Relaxed structures from a DFT study of CH2OH adsorbed on Si-terminated MnP-type RhSi(011) (axes b < a < c)

They can include metastable forms and reference structures, such as a clean host or a free molecule. Learned potentials proposed many of the starting structures, and made any amorphous part.

A slab (CH3ORh48Si48), relaxed in rev-vdW-DF2 with the first 48 atoms held:
101
Lattice="13.2151 0 0 -5.5688 11.9845 0 0 0 22.5" pbc="T T F"
Si 12.645 1.027 6
Si 5.431 1.414 6
Si 7.949 4.023 6
Si 0.735 4.41 6
Si 3.253 7.019 6
Si 9.255 7.406 6
Si -1.443 10.016 6
Si 4.559 10.403 6
Rh 10.353 0.718 6.726
Rh 1.421 2.201 6.726
Rh 5.657 3.714 6.726
Rh 9.94 5.197 6.726
Rh 0.961 6.71 6.726
Rh 5.244 8.194 6.726
Rh -3.735 9.707 6.726
Rh 0.548 11.19 6.726
Rh 3.475 0.243 6.992
Rh 7.711 1.756 6.992
Rh -1.221 3.239 6.992
Rh 3.015 4.752 6.992
Rh 7.298 6.235 6.992
Rh -1.681 7.748 6.992
Rh 2.602 9.231 6.992
Rh 6.838 10.744 6.992
Si 3.701 2.543 7.718
Si 9.702 2.93 7.718
Si -0.995 5.539 7.718
Si 5.006 5.926 7.718
Si 7.524 8.535 7.718
Si 0.31 8.922 7.718
Si 2.828 11.531 7.718
Si -4.386 11.918 7.718
Si 0.161 2.173 8.795
Si 6.162 2.559 8.795
Si 8.68 5.169 8.795
Si 1.466 5.556 8.795
Si 3.984 8.165 8.795
Si -3.23 8.552 8.795
Si -0.712 11.161 8.795
Si 5.289 11.548 8.795
Rh 6.848 0.35 9.521
Rh 11.084 1.863 9.521
Rh 2.152 3.346 9.521
Rh 6.388 4.859 9.521
Rh -2.544 6.343 9.521
Rh 1.692 7.856 9.521
Rh 5.975 9.339 9.521
Rh -3.004 10.852 9.521
Rh 4.226 1.394 9.706
Rh 8.44 2.92 9.732
Rh -0.471 4.391 9.73
Rh 3.745 5.914 9.733
Rh 8.047 7.387 9.727
Rh -0.954 8.918 9.729
Rh 3.351 10.383 9.73
Rh 7.562 11.908 9.722
Si 9.121 0.708 10.481
Si 1.931 1.082 10.456
Si 4.426 3.698 10.487
Si 10.449 4.077 10.479
Si -0.269 6.705 10.475
Si 5.751 7.078 10.488
Si 8.259 9.709 10.484
Si 1.052 10.072 10.477
Si 5.618 0.472 11.653
Si 11.7 0.779 11.66
Si 0.926 3.447 11.676
Si 7.004 3.791 11.669
Si 9.431 6.446 11.659
Si 2.32 6.779 11.668
Si 4.751 9.453 11.67
Si -2.44 9.812 11.721
Rh 3.328 0.177 12.18
Rh -1.381 3.16 12.25
Rh -1.687 7.576 12.246
Rh 2.439 9.158 12.25
Rh 6.852 10.556 12.238
Rh 7.712 1.581 12.264
Rh 3.008 4.56 12.265
Rh 7.128 6.158 12.26
Rh 0.706 1.135 12.441
Rh 5.013 2.641 12.508
Rh 9.237 4.162 12.499
Rh 0.318 5.636 12.491
Rh 4.54 7.168 12.508
Rh 8.83 8.607 12.453
Rh -0.167 10.159 12.495
Rh 4.14 11.627 12.5
Si 9.94 1.949 13.041
Si 5.233 4.945 13.048
Si -1.981 5.343 13.033
Si 0.538 7.948 13.025
Si 1.831 11.33 13.04
Si 2.702 2.289 13.064
Si 6.548 8.349 13.069
Si -4.144 10.941 13.295
H -2.108 11.906 14.982
C -3.753 10.857 15.18
H -3.373 9.838 15.399
O -2.848 11.865 15.624
H -4.691 10.992 15.742

A slab (CH3ORh48Si48), relaxed in rev-vdW-DF2 with the first 48 atoms held:
101
Lattice="13.2151 0 0 -5.5688 11.9845 0 0 0 22.5" pbc="T T F"
Si 12.645 1.027 6
Si 5.431 1.414 6
Si 7.949 4.023 6
Si 0.735 4.41 6
Si 3.253 7.019 6
Si 9.255 7.406 6
Si -1.443 10.016 6
Si 4.559 10.403 6
Rh 10.353 0.718 6.726
Rh 1.421 2.201 6.726
Rh 5.657 3.714 6.726
Rh 9.94 5.197 6.726
Rh 0.961 6.71 6.726
Rh 5.244 8.194 6.726
Rh -3.735 9.707 6.726
Rh 0.548 11.19 6.726
Rh 3.475 0.243 6.992
Rh 7.711 1.756 6.992
Rh -1.221 3.239 6.992
Rh 3.015 4.752 6.992
Rh 7.298 6.235 6.992
Rh -1.681 7.748 6.992
Rh 2.602 9.231 6.992
Rh 6.838 10.744 6.992
Si 3.701 2.543 7.718
Si 9.702 2.93 7.718
Si -0.995 5.539 7.718
Si 5.006 5.926 7.718
Si 7.524 8.535 7.718
Si 0.31 8.922 7.718
Si 2.828 11.531 7.718
Si -4.386 11.918 7.718
Si 0.161 2.173 8.795
Si 6.162 2.559 8.795
Si 8.68 5.169 8.795
Si 1.466 5.556 8.795
Si 3.984 8.165 8.795
Si -3.23 8.552 8.795
Si -0.712 11.161 8.795
Si 5.289 11.548 8.795
Rh 6.848 0.35 9.521
Rh 11.084 1.863 9.521
Rh 2.152 3.346 9.521
Rh 6.388 4.859 9.521
Rh -2.544 6.343 9.521
Rh 1.692 7.856 9.521
Rh 5.975 9.339 9.521
Rh -3.004 10.852 9.521
Rh 4.221 1.394 9.733
Rh 8.441 2.92 9.73
Rh -0.472 4.39 9.732
Rh 3.745 5.917 9.727
Rh 8.048 7.382 9.722
Rh -0.952 8.914 9.73
Rh 3.357 10.383 9.729
Rh 7.566 11.91 9.706
Si 9.127 0.705 10.478
Si 1.925 1.078 10.487
Si 4.432 3.704 10.488
Si 10.449 4.076 10.481
Si -0.269 6.7 10.479
Si 5.761 7.087 10.485
Si 8.25 9.697 10.457
Si 1.061 10.072 10.475
Si 5.606 0.466 11.668
Si 11.712 0.799 11.653
Si 0.922 3.455 11.669
Si 7.007 3.798 11.67
Si 9.428 6.445 11.661
Si 2.307 6.775 11.659
Si 4.794 9.413 11.72
Si -2.397 9.782 11.677
Rh 7.714 1.577 12.25
Rh 7.122 6.168 12.239
Rh -1.685 7.57 12.25
Rh 2.449 9.153 12.246
Rh 6.84 10.584 12.18
Rh 3.305 0.155 12.265
Rh -1.38 3.166 12.264
Rh 3.017 4.565 12.26
Rh 8.814 8.609 12.443
Rh 0.719 1.165 12.508
Rh 5.023 2.644 12.508
Rh 9.236 4.16 12.5
Rh 0.318 5.637 12.5
Rh 4.521 7.141 12.453
Rh -0.156 10.153 12.491
Rh 4.151 11.62 12.495
Si 9.94 1.941 13.04
Si 2.716 2.335 13.048
Si -1.985 5.342 13.041
Si 0.548 7.945 13.033
Si 1.849 11.327 13.025
Si 5.249 4.962 13.069
Si -4.194 10.906 13.063
Si 6.535 8.344 13.296
H 6.567 10.597 14.98
C 6.279 8.668 15.177
H 5.191 8.598 15.381
O 6.822 9.906 15.627
H 6.776 7.867 15.747

A slab (CH3ORh48Si48), relaxed in rev-vdW-DF2 with the first 48 atoms held:
101
Lattice="13.2151 0 0 -5.5688 11.9845 0 0 0 22.5" pbc="T T F"
Si 12.645 1.027 6
Si 5.431 1.414 6
Si 7.949 4.023 6
Si 0.735 4.41 6
Si 3.253 7.019 6
Si 9.255 7.406 6
Si -1.443 10.016 6
Si 4.559 10.403 6
Rh 10.353 0.718 6.726
Rh 1.421 2.201 6.726
Rh 5.657 3.714 6.726
Rh 9.94 5.197 6.726
Rh 0.961 6.71 6.726
Rh 5.244 8.194 6.726
Rh -3.735 9.707 6.726
Rh 0.548 11.19 6.726
Rh 3.475 0.243 6.992
Rh 7.711 1.756 6.992
Rh -1.221 3.239 6.992
Rh 3.015 4.752 6.992
Rh 7.298 6.235 6.992
Rh -1.681 7.748 6.992
Rh 2.602 9.231 6.992
Rh 6.838 10.744 6.992
Si 3.701 2.543 7.718
Si 9.702 2.93 7.718
Si -0.995 5.539 7.718
Si 5.006 5.926 7.718
Si 7.524 8.535 7.718
Si 0.31 8.922 7.718
Si 2.828 11.531 7.718
Si -4.386 11.918 7.718
Si 0.161 2.173 8.795
Si 6.162 2.559 8.795
Si 8.68 5.169 8.795
Si 1.466 5.556 8.795
Si 3.984 8.165 8.795
Si -3.23 8.552 8.795
Si -0.712 11.161 8.795
Si 5.289 11.548 8.795
Rh 6.848 0.35 9.521
Rh 11.084 1.863 9.521
Rh 2.152 3.346 9.521
Rh 6.388 4.859 9.521
Rh -2.544 6.343 9.521
Rh 1.692 7.856 9.521
Rh 5.975 9.339 9.521
Rh -3.004 10.852 9.521
Rh 4.227 1.393 9.723
Rh 8.441 2.921 9.731
Rh -0.467 4.39 9.729
Rh 3.743 5.917 9.709
Rh 8.045 7.387 9.732
Rh -0.952 8.912 9.731
Rh 3.352 10.383 9.731
Rh 7.567 11.909 9.728
Si 9.122 0.707 10.479
Si 1.939 1.094 10.481
Si 4.426 3.704 10.47
Si 10.453 4.08 10.476
Si -0.264 6.697 10.476
Si 5.748 7.071 10.486
Si 8.255 9.695 10.489
Si 1.058 10.069 10.48
Si 5.604 0.458 11.663
Si 11.693 0.78 11.656
Si 0.975 3.421 11.711
Si 6.998 3.789 11.675
Si 9.434 6.46 11.667
Si 2.323 6.789 11.656
Si 4.747 9.448 11.668
Si -2.384 9.79 11.669
Rh 3.298 0.176 12.236
Rh 3.029 4.592 12.2
Rh 7.709 1.578 12.253
Rh -1.37 3.157 12.253
Rh 7.134 6.151 12.263
Rh -1.676 7.569 12.251
Rh 2.445 9.158 12.261
Rh 6.842 10.555 12.26
Rh 0.688 1.141 12.437
Rh 4.994 2.619 12.469
Rh 9.239 4.161 12.492
Rh 0.328 5.624 12.489
Rh 4.546 7.16 12.509
Rh 8.849 8.636 12.51
Rh -0.156 10.152 12.498
Rh 4.141 11.628 12.5
Si 9.942 1.952 13.037
Si -1.972 5.334 13.024
Si 0.55 7.932 13.036
Si 6.542 8.33 13.047
Si 1.837 11.334 13.039
Si 5.214 4.922 13.063
Si -4.14 10.956 13.071
Si 2.714 2.342 13.284
H 0.257 2.605 14.806
C 2.201 2.501 15.136
O 0.856 2.042 15.339
H 2.337 3.54 15.487
H 2.848 1.848 15.744

A slab (CH3ORh48Si48), relaxed in rev-vdW-DF2 with the first 48 atoms held:
101
Lattice="13.2151 0 0 -5.5688 11.9845 0 0 0 22.5" pbc="T T F"
Si 12.645 1.027 6
Si 5.431 1.414 6
Si 7.949 4.023 6
Si 0.735 4.41 6
Si 3.253 7.019 6
Si 9.255 7.406 6
Si -1.443 10.016 6
Si 4.559 10.403 6
Rh 10.353 0.718 6.726
Rh 1.421 2.201 6.726
Rh 5.657 3.714 6.726
Rh 9.94 5.197 6.726
Rh 0.961 6.71 6.726
Rh 5.244 8.194 6.726
Rh -3.735 9.707 6.726
Rh 0.548 11.19 6.726
Rh 3.475 0.243 6.992
Rh 7.711 1.756 6.992
Rh -1.221 3.239 6.992
Rh 3.015 4.752 6.992
Rh 7.298 6.235 6.992
Rh -1.681 7.748 6.992
Rh 2.602 9.231 6.992
Rh 6.838 10.744 6.992
Si 3.701 2.543 7.718
Si 9.702 2.93 7.718
Si -0.995 5.539 7.718
Si 5.006 5.926 7.718
Si 7.524 8.535 7.718
Si 0.31 8.922 7.718
Si 2.828 11.531 7.718
Si -4.386 11.918 7.718
Si 0.161 2.173 8.795
Si 6.162 2.559 8.795
Si 8.68 5.169 8.795
Si 1.466 5.556 8.795
Si 3.984 8.165 8.795
Si -3.23 8.552 8.795
Si -0.712 11.161 8.795
Si 5.289 11.548 8.795
Rh 6.848 0.35 9.521
Rh 11.084 1.863 9.521
Rh 2.152 3.346 9.521
Rh 6.388 4.859 9.521
Rh -2.544 6.343 9.521
Rh 1.692 7.856 9.521
Rh 5.975 9.339 9.521
Rh -3.004 10.852 9.521
Rh 4.225 1.395 9.731
Rh 8.442 2.918 9.732
Rh -0.472 4.391 9.726
Rh 3.741 5.92 9.728
Rh 8.046 7.387 9.732
Rh -0.955 8.914 9.722
Rh 3.353 10.382 9.707
Rh 7.567 11.908 9.731
Si 9.123 0.702 10.485
Si 1.931 1.08 10.48
Si 4.428 3.708 10.475
Si 10.447 4.083 10.487
Si -0.262 6.716 10.477
Si 5.746 7.075 10.485
Si 8.25 9.696 10.48
Si 1.056 10.07 10.468
Si 5.62 0.447 11.677
Si 11.703 0.793 11.668
Si 0.916 3.441 11.657
Si 7.017 3.787 11.667
Si 9.448 6.457 11.672
Si 2.257 6.819 11.708
Si 4.744 9.46 11.654
Si -2.381 9.769 11.665
Rh -1.662 7.559 12.239
Rh 2.452 9.173 12.188
Rh 3.316 0.164 12.255
Rh 7.705 1.569 12.261
Rh -1.39 3.161 12.256
Rh 3.006 4.581 12.252
Rh 7.136 6.163 12.257
Rh 6.84 10.568 12.263
Rh 0.316 5.601 12.434
Rh 0.72 1.164 12.502
Rh 5.014 2.639 12.49
Rh 9.238 4.172 12.508
Rh 4.525 7.164 12.499
Rh 8.838 8.63 12.499
Rh -0.163 10.121 12.467
Rh 4.143 11.631 12.506
Si 9.931 1.951 13.044
Si 2.717 2.347 13.039
Si 5.234 4.951 13.025
Si 6.528 8.335 13.042
Si -4.146 10.935 13.04
Si -1.966 5.353 13.068
Si 1.833 11.291 13.06
Si 0.556 7.931 13.296
H 2.217 6.13 14.708
C 1.006 7.623 15.15
O 2.249 6.928 15.277
H 0.176 7.076 15.639
H 1.134 8.588 15.664
